Relaxed structures from a DFT study of Ir on Ta's site in Ta2O5 (C2/c)

They can include metastable forms and reference structures, such as a clean host or a free molecule. Learned potentials proposed many of the starting structures, and made any amorphous part.

A periodic cell (IrO120Ta47, charge +3, atomic moments summing to 0.9 μB), relaxed in r2SCAN:
168
Lattice="-12.8228 0 -0.0563 -3.7247 7.3006 -10.7666 -3.7247 -7.3006 -10.7666" pbc="T T T"
O -17.927 -0.204 -20.78
O -7.699 0.554 -20.133
O -10.556 -0.349 -19.551
O -13.07 0.278 -19.034
O -16.031 -0.257 -18.756
O -18.508 0.39 -18.26
O -12.065 -2.083 -18.174
Ta -10.227 -1.22 -17.584
Ta -16.587 1.241 -17.593
O -14.836 1.957 -17.551
O -8.455 -0.492 -17.503
Ta -13.054 1.225 -17.462
Ta -6.714 -1.264 -17.37
O -17.665 -2.08 -16.891
O -11.245 0.345 -16.861
O -17.66 2.769 -16.922
O -13.769 -0.264 -16.364
O -7.376 -2.735 -16.3
O -7.337 2.137 -16.343
O -16.634 0.266 -16.053
O -10.224 -2.17 -16.01
O -10.224 2.709 -16.038
O -12.745 -2.766 -15.488
O -6.324 -0.346 -15.487
O -12.733 2.083 -15.507
Ta -10.92 -3.667 -14.905
O -15.535 -1.94 -14.85
Ta -17.318 -1.25 -14.933
Ta -10.884 1.21 -14.919
O -15.525 2.907 -14.865
Ta -17.28 3.625 -14.935
O -9.143 -4.383 -14.794
Ta -13.771 -1.211 -14.791
O -9.118 0.494 -14.821
Ta -13.739 3.609 -14.784
Ta -7.37 -3.697 -14.702
Ta -7.342 1.199 -14.733
O -11.912 -0.34 -14.174
O -5.507 2.094 -14.166
O -11.947 4.539 -14.169
O -5.509 -2.788 -14.144
O -14.418 0.283 -13.659
O -14.486 5.137 -13.689
O -14.453 -4.623 -13.589
O -8.013 -2.165 -13.617
O -8.016 2.71 -13.64
O -17.325 -5.141 -13.375
O -17.318 -0.267 -13.378
O -17.308 4.598 -13.379
O -10.925 -2.694 -13.334
O -10.914 2.18 -13.349
O -7.011 -4.524 -12.773
O -13.43 -2.067 -12.825
O -6.999 0.348 -12.803
O -13.426 2.801 -12.815
O -7.007 5.213 -12.791
Ta -11.534 -1.141 -12.265
Ta -11.588 -6.08 -12.235
Ta -5.15 -3.635 -12.209
Ta -5.158 1.242 -12.205
O -16.207 1.95 -12.173
Ta -11.583 3.674 -12.234
Ta -5.172 6.096 -12.201
O -9.821 -5.374 -12.091
Ta -14.382 -3.547 -12.097
O -16.198 -2.949 -12.142
O -9.777 -0.474 -12.133
Ta -14.434 1.242 -12.083
Ta -8.029 3.66 -12.056
O -9.807 4.376 -12.137
Ta -14.46 6.07 -12.142
Ta -8.03 -6.065 -12.031
Ta -7.991 -1.199 -12.047
O -12.661 -4.537 -11.472
O -6.178 -2.099 -11.463
O -12.585 0.36 -11.504
O -6.182 2.781 -11.47
O -12.622 5.25 -11.456
O -15.095 -0.275 -10.972
O -8.694 -2.703 -10.939
O -8.691 2.167 -10.936
O -15.091 4.667 -10.916
O -8.693 7.029 -10.927
O -15.164 -5.178 -10.843
O -11.602 -2.146 -10.68
O -11.591 2.72 -10.661
O -11.693 -7.025 -10.628
O -5.106 -4.625 -10.637
O -5.165 0.273 -10.637
O -5.168 5.14 -10.628
O -7.638 -5.208 -10.085
O -14.127 -2.821 -10.124
O -7.675 -0.343 -10.104
O -14.096 2.097 -10.136
O -7.67 4.518 -10.107
Ta -12.216 -3.611 -9.588
Ta -5.848 -6.083 -9.534
O -10.471 -4.37 -9.462
Ta -5.836 -1.218 -9.514
O -10.475 0.502 -9.459
Ta -12.249 1.202 -9.548
Ta -5.833 3.624 -9.519
Ta -12.179 6.007 -9.534
Ta -8.692 -3.64 -9.36
O -4.066 -1.942 -9.428
Ta -15.126 -1.215 -9.39
Ta -8.696 1.203 -9.363
O -4.052 2.931 -9.429
Ta -15.102 3.627 -9.378
O -10.441 5.346 -9.413
Ta -8.637 6.065 -9.358
Ir -15.059 -6.049 -9.251
O -13.309 -5.236 -8.827
O -6.854 -2.777 -8.781
O -13.269 -0.353 -8.816
O -6.855 2.089 -8.775
O -13.258 4.525 -8.807
O -2.952 -4.624 -8.247
O -9.364 -2.166 -8.242
O -2.959 0.271 -8.22
O -9.363 2.702 -8.239
O -2.939 5.152 -8.213
O -5.79 -5.127 -7.964
O -12.27 -2.716 -7.985
O -12.261 2.165 -7.977
O -5.842 -0.267 -7.938
O -5.838 4.595 -7.947
O -14.774 -2.105 -7.456
O -8.307 -4.524 -7.424
O -8.353 0.347 -7.412
O -14.769 2.79 -7.445
Ta -12.924 -1.191 -6.869
Ta -12.914 3.663 -6.852
Ta -6.523 -3.614 -6.832
O -4.716 -2.929 -6.766
O -11.15 -0.496 -6.774
Ta -6.514 1.239 -6.828
O -11.144 4.381 -6.769
Ta -9.373 -1.184 -6.673
O -4.737 1.942 -6.732
Ta -9.367 3.671 -6.674
Ta -2.964 1.242 -6.645
Ta -2.955 -3.571 -6.541
O -7.518 -2.082 -6.086
O -13.943 0.341 -6.13
O -7.535 2.78 -6.075
O -10.024 -2.707 -5.57
O -3.629 -0.271 -5.529
O -10.05 2.184 -5.539
O -12.943 -2.176 -5.306
O -12.93 2.701 -5.285
O -6.523 0.279 -5.249
O -2.629 -2.791 -4.727
O -9.032 -0.339 -4.723
O -2.619 2.082 -4.699
Ta -13.597 1.192 -4.177
O -5.412 -1.934 -4.051
Ta -7.184 -1.223 -4.146
O -11.824 0.482 -4.084
Ta -10.058 1.202 -3.988
Ta -3.647 -1.199 -3.94
O -1.8 -0.352 -3.385
O -8.214 2.086 -3.37
O -4.32 0.287 -2.847
O -7.201 -0.276 -2.55
O -9.723 0.338 -2.016
O -12.499 -0.478 -1.379
O -2.462 0.346 -0.696

A periodic cell (IrO50Ta19, charge +4), relaxed in HSE06:
70
Lattice="6.4114 -7.3006 0.0282 -7.7548 -2.4335 5.341 -5.068 -7.3006 -5.3974" pbc="T T T"
Ta -0.89 -13.333 -4.144
Ta -3.618 -10.871 -3.97
O -5.259 -6.724 -3.955
Ir -3.621 -6.044 -3.794
O -1.756 -10.077 -3.364
O -1.773 -14.932 -3.346
O 2.131 -11.948 -2.83
O -4.26 -9.431 -2.848
O -0.735 -12.419 -2.577
O -7.19 -10.015 -2.574
O -0.844 -7.551 -2.597
O -3.256 -11.805 -2.052
O -3.326 -6.892 -2.113
O 3.138 -9.435 -2.014
Ta -1.383 -10.883 -1.454
Ta -7.86 -8.529 -1.488
O -6.085 -7.848 -1.351
Ta -1.362 -6.067 -1.416
Ta -4.215 -13.24 -1.301
O -6.051 -12.732 -1.337
O 0.392 -10.249 -1.345
Ta 2.158 -6.094 -1.289
O 0.378 -5.376 -1.338
Ta -4.354 -8.617 -1.193
Ta 2.162 -10.876 -1.064
O -2.546 -14.293 -0.665
O -8.887 -11.828 -0.686
O -2.44 -9.4 -0.709
O 3.966 -6.986 -0.67
O -2.442 -4.539 -0.699
O -4.964 -10.099 -0.185
O -4.93 -5.184 -0.202
O 1.469 -7.531 -0.098
O 1.48 -2.621 -0.12
O -4.982 -14.909 0.064
O -7.753 -14.42 0.07
O -1.473 -11.915 0.093
O -7.981 -9.481 0.102
O -1.452 -7.055 0.106
O -1.452 -2.189 0.134
O -3.948 -7.678 0.621
O -3.983 -12.578 0.658
O 2.514 -5.178 0.706
O -3.962 -2.777 0.655
O -10.533 -9.888 0.795
Ta -8.423 -11.016 1.212
Ta -2.083 -8.554 1.242
Ta -8.469 -6.067 1.176
O -0.318 -9.238 1.331
O -6.73 -6.811 1.284
Ta -2.051 -3.691 1.269
O -6.713 -11.69 1.362
Ta -4.94 -6.146 1.375
O -0.289 -4.359 1.365
Ta -4.913 -10.992 1.472
Ta 1.412 -8.463 1.469
O -3.127 -10.097 1.98
O -9.628 -7.682 1.96
O -3.13 -5.208 1.997
O -5.67 -4.614 2.445
O -5.642 -9.489 2.502
O 0.763 -7.055 2.629
O -2.12 -7.562 2.781
O -8.542 -5.153 2.76
O -4.613 -6.966 3.333
O -4.631 -2.108 3.346
Ta -2.738 -10.958 3.946
Ta -2.756 -6.094 3.909
O -0.98 -10.255 4.045
Ta -5.615 -3.682 3.966

A periodic cell (IrO50Ta19, charge +3, net moment 1 μB), relaxed in HSE06:
70
Lattice="6.4114 -7.3006 0.0282 -7.7548 -2.4335 5.341 -5.068 -7.3006 -5.3974" pbc="T T T"
Ta -0.818 -13.368 -4.145
Ta -3.601 -10.908 -3.993
O -5.34 -6.721 -3.965
Ir -3.632 -6.038 -3.817
O -1.786 -14.93 -3.353
O -1.766 -10.069 -3.374
O -4.278 -9.462 -2.853
O 2.162 -11.978 -2.803
O -0.756 -12.407 -2.595
O -7.207 -10.007 -2.587
O -0.8 -7.564 -2.592
O -3.269 -11.807 -2.057
O -3.329 -6.931 -2.056
O 3.136 -9.431 -2.012
Ta -1.393 -10.892 -1.45
Ta -7.874 -8.523 -1.483
O -6.065 -12.719 -1.352
O 0.389 -10.256 -1.356
Ta -1.402 -6.081 -1.443
O 0.353 -5.385 -1.352
Ta -4.233 -13.237 -1.3
Ta -4.329 -8.548 -1.267
O -6.102 -7.859 -1.341
Ta 2.138 -6.073 -1.274
Ta 2.166 -10.86 -1.07
O -2.557 -14.296 -0.683
O -8.902 -11.806 -0.702
O -2.444 -9.4 -0.714
O 3.964 -6.978 -0.675
O -2.447 -4.53 -0.689
O -4.944 -10.051 -0.176
O -4.944 -5.169 -0.197
O 1.459 -7.535 -0.104
O 1.474 -2.619 -0.122
O -5.075 -14.911 0.004
O -7.83 -14.358 0.067
O -1.487 -11.926 0.079
O -7.988 -9.487 0.099
O -1.466 -7.051 0.1
O -1.457 -2.185 0.128
O -3.992 -12.567 0.648
O -3.957 -7.673 0.629
O 2.498 -5.188 0.691
O -3.97 -2.769 0.653
O -10.534 -9.866 0.822
Ta -8.41 -11.021 1.221
Ta -2.097 -8.541 1.235
Ta -8.502 -6.09 1.185
O -6.702 -11.692 1.345
O -0.329 -9.226 1.326
O -6.747 -6.806 1.276
Ta -2.055 -3.691 1.262
Ta -4.908 -10.953 1.432
Ta -4.951 -6.151 1.357
O -0.293 -4.36 1.354
Ta 1.408 -8.455 1.468
O -3.123 -10.094 1.979
O -9.606 -7.663 1.958
O -3.146 -5.198 1.983
O -5.685 -4.613 2.436
O -5.636 -9.486 2.521
O 0.75 -7.048 2.621
O -2.136 -7.555 2.778
O -8.545 -5.143 2.75
O -4.632 -6.953 3.324
O -4.648 -2.109 3.343
Ta -2.75 -10.951 3.94
Ta -2.781 -6.08 3.905
O -0.988 -10.26 4.033
Ta -5.624 -3.688 3.954

A periodic cell (IrO50Ta19, charge +2, net moment 2 μB), relaxed in HSE06:
70
Lattice="6.4114 -7.3006 0.0282 -7.7548 -2.4335 5.341 -5.068 -7.3006 -5.3974" pbc="T T T"
Ta -0.751 -13.395 -4.13
Ta -3.614 -10.946 -3.99
O -5.309 -6.73 -3.997
Ir -3.569 -6.055 -3.839
O -1.775 -14.934 -3.367
O -1.784 -10.063 -3.373
O 2.134 -11.94 -2.829
O -4.281 -9.478 -2.837
O -0.764 -12.41 -2.587
O -7.212 -10.006 -2.593
O -0.806 -7.554 -2.578
O -3.319 -6.929 -2.077
O -3.278 -11.82 -2.044
O 3.13 -9.424 -2.009
Ta -1.416 -10.903 -1.455
Ta -7.869 -8.517 -1.482
O -6.096 -7.845 -1.361
Ta -1.399 -6.074 -1.419
Ta -4.245 -13.288 -1.298
O -6.064 -12.727 -1.344
O 0.361 -10.255 -1.346
Ta -4.32 -8.542 -1.27
O 0.357 -5.382 -1.337
Ta 2.136 -10.924 -1.186
Ta 2.144 -6.069 -1.246
O -2.519 -14.282 -0.684
O -8.896 -11.81 -0.698
O -2.454 -9.391 -0.708
O 3.966 -6.97 -0.658
O -2.445 -4.536 -0.699
O -4.961 -10.028 -0.164
O -4.948 -5.159 -0.18
O 1.457 -7.545 -0.104
O 1.461 -2.644 -0.117
O -4.99 -14.898 -0.012
O -7.842 -14.354 0.077
O -1.478 -11.909 0.093
O -7.952 -9.471 0.099
O -1.461 -7.047 0.114
O -1.46 -2.174 0.125
O -3.956 -7.654 0.638
O -3.968 -2.784 0.63
O -3.981 -12.545 0.655
O -10.469 -9.945 0.696
O 2.492 -5.193 0.696
Ta -8.474 -10.987 1.223
Ta -8.507 -6.079 1.185
Ta -2.096 -3.676 1.247
O -6.736 -11.66 1.338
O -0.333 -9.214 1.331
Ta -2.112 -8.542 1.251
O -6.749 -6.791 1.292
O -0.321 -4.35 1.342
Ta -4.948 -10.96 1.426
Ta 1.433 -8.51 1.441
Ta -4.958 -6.124 1.387
O -9.587 -7.667 1.947
O -3.131 -10.088 1.983
O -3.142 -5.201 1.989
O -5.624 -9.483 2.543
O -5.66 -4.608 2.488
O 0.772 -7.064 2.614
O -2.137 -7.553 2.789
O -8.547 -5.149 2.76
O -4.627 -6.955 3.336
O -4.643 -2.103 3.348
Ta -2.776 -10.953 3.931
Ta -2.791 -6.07 3.924
O -1.015 -10.253 4.015
Ta -5.651 -3.653 4.019

A periodic cell (IrO50Ta19, charge +1, net moment 3 μB), relaxed in HSE06:
70
Lattice="6.4114 -7.3006 0.0282 -7.7548 -2.4335 5.341 -5.068 -7.3006 -5.3974" pbc="T T T"
Ta -0.724 -13.409 -4.126
Ta -3.62 -10.962 -3.984
O -5.314 -6.738 -4.03
Ir -3.551 -6.068 -3.859
O -1.77 -14.936 -3.376
O -1.791 -10.07 -3.369
O 2.136 -11.918 -2.821
O -4.287 -9.491 -2.824
O -0.776 -12.418 -2.582
O -7.2 -10.004 -2.598
O -0.799 -7.551 -2.573
O -3.304 -6.936 -2.069
O -3.288 -11.837 -2.031
O 3.127 -9.404 -2.002
Ta -1.424 -10.916 -1.46
Ta -7.86 -8.516 -1.48
O -6.086 -7.832 -1.374
Ta -1.415 -6.072 -1.424
Ta -4.26 -13.324 -1.284
O -6.066 -12.724 -1.347
O 0.349 -10.26 -1.346
Ta -4.309 -8.523 -1.277
O 0.35 -5.383 -1.341
Ta 2.131 -10.945 -1.236
Ta 2.136 -6.067 -1.237
O -2.5 -14.28 -0.683
O -8.885 -11.819 -0.703
O -2.456 -9.391 -0.706
O 3.967 -6.964 -0.655
O -2.451 -4.533 -0.701
O -4.959 -10.007 -0.151
O -4.955 -5.137 -0.153
O 1.457 -7.549 -0.105
O 1.454 -2.673 -0.118
O -4.981 -14.915 -0.047
O -7.848 -14.35 0.082
O -1.476 -11.908 0.099
O -7.897 -9.469 0.088
O -1.461 -7.042 0.111
O -1.458 -2.172 0.119
O -3.956 -7.639 0.645
O -3.961 -2.78 0.635
O -3.98 -12.531 0.659
O -10.423 -10.014 0.658
O 2.484 -5.199 0.696
Ta -8.527 -10.96 1.216
Ta -2.123 -8.541 1.25
Ta -8.516 -6.079 1.189
Ta -2.11 -3.671 1.242
O -6.76 -11.636 1.325
O -0.336 -9.206 1.331
O -6.751 -6.781 1.301
O -0.333 -4.351 1.334
Ta -4.975 -10.962 1.419
Ta 1.442 -8.528 1.437
Ta -4.965 -6.101 1.405
O -9.569 -7.666 1.938
O -3.133 -10.08 1.984
O -3.134 -5.2 1.995
O -5.642 -4.606 2.533
O -5.622 -9.478 2.551
O 0.777 -7.067 2.609
O -2.134 -7.553 2.79
O -8.549 -5.145 2.763
O -4.624 -6.959 3.344
O -4.629 -2.101 3.339
Ta -2.791 -10.951 3.927
Ta -2.793 -6.068 3.931
O -1.021 -10.253 4.01
Ta -5.655 -3.626 4.072

A periodic cell (IrO50Ta19, net moment 2 μB), relaxed in HSE06:
70
Lattice="6.4114 -7.3006 0.0282 -7.7548 -2.4335 5.341 -5.068 -7.3006 -5.3974" pbc="T T T"
Ta -0.684 -13.437 -4.122
Ta -3.621 -10.975 -3.985
O -5.353 -6.768 -4.048
Ir -3.547 -6.05 -3.863
O -1.777 -14.945 -3.377
O -1.799 -10.076 -3.375
O 2.11 -11.902 -2.81
O -4.287 -9.49 -2.827
O -0.792 -12.426 -2.573
O -7.194 -10.003 -2.6
O -0.806 -7.554 -2.573
O -3.306 -6.928 -2.075
O -3.304 -11.844 -2.022
O 3.127 -9.393 -2.004
Ta -1.427 -10.94 -1.468
Ta -7.853 -8.514 -1.477
O -6.079 -7.827 -1.379
Ta -1.419 -6.063 -1.435
Ta -4.269 -13.347 -1.268
O -6.066 -12.728 -1.342
Ta 2.117 -10.944 -1.255
O 0.336 -10.253 -1.346
Ta -4.302 -8.517 -1.285
O 0.347 -5.384 -1.337
Ta 2.135 -6.065 -1.228
O -2.478 -14.272 -0.68
O -8.874 -11.835 -0.714
O -2.46 -9.389 -0.71
O 3.961 -6.962 -0.653
O -2.455 -4.53 -0.699
O -4.946 -14.916 -0.054
O -4.959 -9.995 -0.149
O 1.456 -7.555 -0.105
O -4.956 -5.126 -0.148
O 1.438 -2.706 -0.133
O -7.854 -14.354 0.084
O -1.478 -11.9 0.105
O -7.862 -9.464 0.084
O -1.463 -7.038 0.102
O -1.461 -2.172 0.111
O -10.375 -10.086 0.613
O -3.954 -7.629 0.644
O -3.958 -2.776 0.647
O -3.977 -12.522 0.669
O 2.466 -5.2 0.689
Ta -8.569 -10.942 1.204
Ta -2.127 -8.538 1.24
Ta -8.516 -6.084 1.205
Ta -2.114 -3.669 1.241
O -6.769 -11.623 1.309
O -0.339 -9.2 1.332
O -6.745 -6.771 1.308
O -0.34 -4.351 1.336
Ta -4.997 -10.96 1.414
Ta 1.445 -8.531 1.441
Ta -4.968 -6.081 1.416
O -3.135 -10.072 1.986
O -9.523 -7.64 1.953
O -3.123 -5.203 1.994
O -5.625 -9.476 2.557
O 0.776 -7.068 2.611
O -5.62 -4.609 2.556
O -2.132 -7.554 2.784
O -8.535 -5.128 2.769
O -4.618 -6.967 3.345
O -4.625 -2.098 3.344
Ta -2.792 -10.947 3.923
Ta -2.792 -6.075 3.938
O -1.021 -10.244 4.005
Ta -5.663 -3.613 4.114

A periodic cell (IrO50Ta19, charge -1, net moment 1 μB), relaxed in HSE06:
70
Lattice="6.4114 -7.3006 0.0282 -7.7548 -2.4335 5.341 -5.068 -7.3006 -5.3974" pbc="T T T"
Ta -0.661 -13.445 -4.145
O -5.368 -6.752 -4.079
Ta -3.627 -11.004 -3.956
Ir -3.51 -6.057 -3.842
O -1.77 -14.956 -3.386
O -1.802 -10.065 -3.385
O 2.134 -11.908 -2.807
O -4.299 -9.488 -2.829
O -0.778 -12.429 -2.589
O -7.192 -10.001 -2.61
O -0.802 -7.547 -2.583
O -3.295 -11.847 -2.027
O 3.125 -9.391 -2.003
O -3.29 -6.952 -2.02
Ta -1.464 -10.979 -1.484
Ta -7.857 -8.501 -1.479
O -6.091 -12.68 -1.373
O 0.316 -10.263 -1.37
O -6.078 -7.826 -1.38
Ta -1.445 -6.059 -1.446
Ta 2.092 -10.934 -1.265
Ta -4.301 -8.514 -1.293
O 0.34 -5.392 -1.342
Ta -4.346 -13.454 -1.208
Ta 2.122 -6.06 -1.231
O -2.425 -14.255 -0.696
O -8.872 -11.823 -0.72
O -2.466 -9.393 -0.702
O 3.963 -6.957 -0.668
O -2.455 -4.528 -0.704
O -4.958 -5.122 -0.15
O -4.943 -14.865 -0.132
O -4.967 -9.986 -0.143
O 1.463 -7.569 -0.126
O 1.448 -2.693 -0.102
O -7.874 -14.329 0.073
O -1.455 -11.889 0.113
O -7.857 -9.469 0.075
O -1.452 -7.033 0.101
O -1.46 -2.164 0.107
O -10.361 -10.066 0.611
O -3.959 -2.775 0.639
O -3.956 -12.492 0.668
O -3.956 -7.624 0.651
O 2.447 -5.203 0.67
Ta -8.56 -10.948 1.203
Ta -2.12 -8.535 1.226
Ta -8.515 -6.081 1.201
Ta -2.127 -3.658 1.232
O -6.761 -11.627 1.309
O -0.336 -9.198 1.332
O -6.739 -6.768 1.311
O -0.35 -4.348 1.319
Ta -4.987 -10.956 1.409
Ta 1.447 -8.51 1.448
Ta -4.968 -6.079 1.414
O -9.48 -7.617 1.95
O -3.133 -10.066 1.985
O -3.132 -5.196 1.984
O -5.622 -9.47 2.55
O 0.787 -7.047 2.565
O -5.621 -4.608 2.566
O -2.135 -7.547 2.772
O -8.528 -5.117 2.767
O -4.627 -6.962 3.336
O -4.624 -2.098 3.34
Ta -2.791 -10.944 3.916
Ta -2.794 -6.063 3.926
O -1.023 -10.243 4
Ta -5.668 -3.616 4.132

A periodic cell (IrO50Ta19, charge -2), relaxed in HSE06:
70
Lattice="6.4114 -7.3006 0.0282 -7.7548 -2.4335 5.341 -5.068 -7.3006 -5.3974" pbc="T T T"
Ta -0.656 -13.453 -4.149
O -5.376 -6.755 -4.066
Ta -3.631 -11.014 -3.943
Ir -3.506 -6.075 -3.809
O -1.768 -14.961 -3.384
O -1.8 -10.075 -3.387
O 2.134 -11.892 -2.771
O -4.3 -9.485 -2.83
O -0.775 -12.438 -2.583
O -7.185 -10.001 -2.607
O -0.803 -7.558 -2.584
O -3.29 -11.836 -2.034
O 3.133 -9.374 -2
O -3.291 -6.971 -1.939
Ta -1.471 -10.995 -1.487
Ta -7.858 -8.501 -1.476
Ta -1.488 -6.071 -1.463
O -6.1 -12.667 -1.385
O 0.302 -10.258 -1.367
O -6.08 -7.824 -1.376
Ta 2.083 -10.931 -1.265
Ta -4.305 -8.519 -1.284
O 0.322 -5.411 -1.341
Ta -4.366 -13.49 -1.182
Ta 2.101 -6.059 -1.228
O -2.414 -14.255 -0.694
O -8.861 -11.838 -0.729
O -2.466 -9.4 -0.692
O 3.962 -6.957 -0.667
O -2.457 -4.521 -0.696
O -4.945 -14.851 -0.153
O -4.966 -9.987 -0.13
O 1.468 -7.579 -0.129
O -4.967 -5.114 -0.128
O 1.443 -2.707 -0.1
O -7.871 -14.332 0.077
O -1.452 -11.894 0.117
O -7.835 -9.47 0.075
O -1.448 -7.03 0.105
O -1.459 -2.162 0.107
O -10.312 -10.115 0.579
O -3.951 -12.488 0.673
O -3.959 -7.629 0.67
O 2.436 -5.207 0.668
O -3.954 -2.77 0.66
Ta -8.576 -10.948 1.196
Ta -2.121 -8.534 1.218
Ta -8.518 -6.085 1.208
Ta -2.133 -3.656 1.233
O -6.757 -11.634 1.3
O -0.338 -9.203 1.334
O -6.74 -6.771 1.321
O -0.355 -4.347 1.32
Ta -4.995 -10.967 1.417
Ta -4.972 -6.075 1.428
Ta 1.444 -8.505 1.459
O -3.127 -10.063 1.991
O -9.465 -7.608 1.954
O -3.124 -5.202 1.985
O -5.626 -9.473 2.553
O 0.789 -7.041 2.551
O -5.61 -4.612 2.577
O -2.132 -7.553 2.774
O -8.521 -5.112 2.772
O -4.631 -6.971 3.345
O -4.617 -2.099 3.339
Ta -2.794 -10.939 3.914
Ta -2.786 -6.069 3.927
O -1.019 -10.242 4.007
Ta -5.668 -3.616 4.154

A periodic cell (IrO50Ta19, charge -4), relaxed in HSE06:
70
Lattice="6.4114 -7.3006 0.0282 -7.7548 -2.4335 5.341 -5.068 -7.3006 -5.3974" pbc="T T T"
Ta -0.673 -13.415 -4.16
Ir 1.822 -13.331 -4.118
Ta -3.618 -10.992 -3.932
O -5.786 -7.482 -3.878
O -1.765 -10.081 -3.409
O -1.877 -14.943 -3.319
O 2.117 -11.861 -2.85
O -4.245 -9.483 -2.804
O -7.178 -9.957 -2.634
O -0.764 -7.573 -2.578
O -0.8 -12.464 -2.543
O -3.272 -11.803 -2.038
O 3.153 -9.374 -2.021
O -3.22 -6.996 -1.788
Ta -1.429 -10.98 -1.474
Ta -7.834 -8.461 -1.493
Ta -1.529 -6.087 -1.523
O -6.084 -12.616 -1.406
O 0.343 -10.243 -1.374
Ta 2.131 -10.955 -1.314
Ta -4.272 -8.484 -1.273
O -6.07 -7.813 -1.276
O 0.336 -5.416 -1.293
Ta -4.341 -13.433 -1.185
Ta 2.087 -6.029 -1.217
O -8.827 -11.819 -0.801
O -2.408 -14.231 -0.676
O -2.441 -9.395 -0.677
O 3.968 -6.938 -0.664
O -2.465 -4.518 -0.694
O -4.949 -5.128 -0.175
O -4.957 -14.691 -0.079
O -4.939 -9.965 -0.125
O 1.479 -7.576 -0.121
O 1.454 -2.73 -0.118
O -7.97 -14.246 0.046
O -1.479 -2.212 0.021
O -1.391 -11.863 0.111
O -7.835 -9.456 0.057
O -1.399 -7.004 0.151
O -10.25 -10.215 0.53
O -3.898 -12.423 0.68
O -3.954 -7.63 0.708
O 2.417 -5.21 0.678
O -3.963 -2.761 0.663
Ta -8.589 -10.924 1.17
Ta -2.078 -8.475 1.196
Ta -8.535 -6.078 1.224
Ta -2.132 -3.631 1.207
O -6.732 -11.623 1.256
O -6.733 -6.743 1.305
O -0.348 -4.31 1.335
Ta -4.995 -10.932 1.425
O -0.333 -9.219 1.356
Ta -4.976 -6.057 1.411
Ta 1.455 -8.493 1.47
O -3.108 -5.189 1.948
O -3.12 -10.021 2.013
O -9.319 -7.526 2.101
O -5.639 -9.465 2.565
O 0.74 -7.048 2.582
O -5.589 -4.606 2.554
O -8.463 -5.022 2.74
O -2.112 -7.555 2.799
O -4.642 -6.961 3.319
O -4.624 -2.095 3.355
Ta -2.771 -10.889 3.882
Ta -2.768 -6.044 3.887
O -0.995 -10.213 4.054
Ta -5.625 -3.614 4.164

A periodic cell (IrO50Ta19, charge -3, net moment 1 μB), relaxed in HSE06:
70
Lattice="6.4114 -7.3006 0.0282 -7.7548 -2.4335 5.341 -5.068 -7.3006 -5.3974" pbc="T T T"
Ta -0.679 -13.392 -4.156
Ir 1.932 -13.303 -4.112
Ta -3.613 -10.983 -3.945
O -5.71 -7.393 -3.88
O -1.77 -10.084 -3.406
O -1.851 -14.929 -3.338
O 2.09 -11.853 -2.848
O -4.248 -9.496 -2.802
O -0.772 -12.451 -2.563
O -7.183 -9.955 -2.637
O -0.786 -7.576 -2.576
O -3.263 -11.819 -2.029
O 3.146 -9.388 -2.01
O -3.263 -6.989 -1.816
Ta -1.437 -10.958 -1.458
Ta -7.842 -8.465 -1.489
Ta -1.537 -6.091 -1.52
O -6.079 -12.624 -1.41
O 0.339 -10.245 -1.358
Ta 2.124 -10.947 -1.284
Ta -4.279 -8.495 -1.264
O -6.073 -7.818 -1.294
O 0.329 -5.428 -1.294
Ta -4.324 -13.408 -1.224
Ta 2.085 -6.032 -1.22
O -8.835 -11.823 -0.793
O -2.419 -14.231 -0.68
O -2.442 -9.398 -0.676
O 3.982 -6.936 -0.652
O -2.47 -4.516 -0.692
O -4.952 -5.128 -0.169
O -4.96 -14.725 -0.126
O -4.944 -9.98 -0.121
O 1.483 -7.578 -0.124
O 1.453 -2.74 -0.131
O -1.476 -2.2 0.041
O -7.933 -14.262 0.053
O -1.402 -11.87 0.104
O -7.848 -9.452 0.061
O -1.424 -7.01 0.144
O -10.28 -10.21 0.532
O -3.916 -12.451 0.679
O -3.96 -7.639 0.707
O 2.441 -5.219 0.689
O -3.966 -2.766 0.651
Ta -8.601 -10.922 1.17
Ta -2.086 -8.479 1.211
Ta -8.54 -6.085 1.229
Ta -2.118 -3.639 1.21
O -6.748 -11.621 1.263
O -6.737 -6.749 1.306
O -0.341 -4.319 1.337
Ta -5.004 -10.945 1.428
O -0.328 -9.206 1.359
Ta -4.981 -6.067 1.415
Ta 1.463 -8.499 1.458
O -3.122 -10.029 2.014
O -3.109 -5.191 1.957
O -9.344 -7.528 2.099
O -5.635 -9.473 2.57
O 0.753 -7.03 2.568
O -5.595 -4.605 2.551
O -8.463 -5.024 2.742
O -2.11 -7.555 2.806
O -4.636 -6.959 3.327
O -4.624 -2.091 3.345
Ta -2.771 -10.895 3.887
Ta -2.769 -6.039 3.885
O -1.001 -10.199 4.084
Ta -5.629 -3.611 4.151
